Relaxed crystal structures

NaBiO2 (C2/c), relaxed in r2SCAN:
{"group": "C2/c", "cell": {"a": 7.377, "b": 7.227, "c": 6, "beta": 129.08}, "sites": [["Na", "4e", 0, 0.1225, 0.25], ["Bi", "4e", 0, 0.6319, 0.25], ["O", "8f", 0.2122, 0.1737, 0.7508]]}
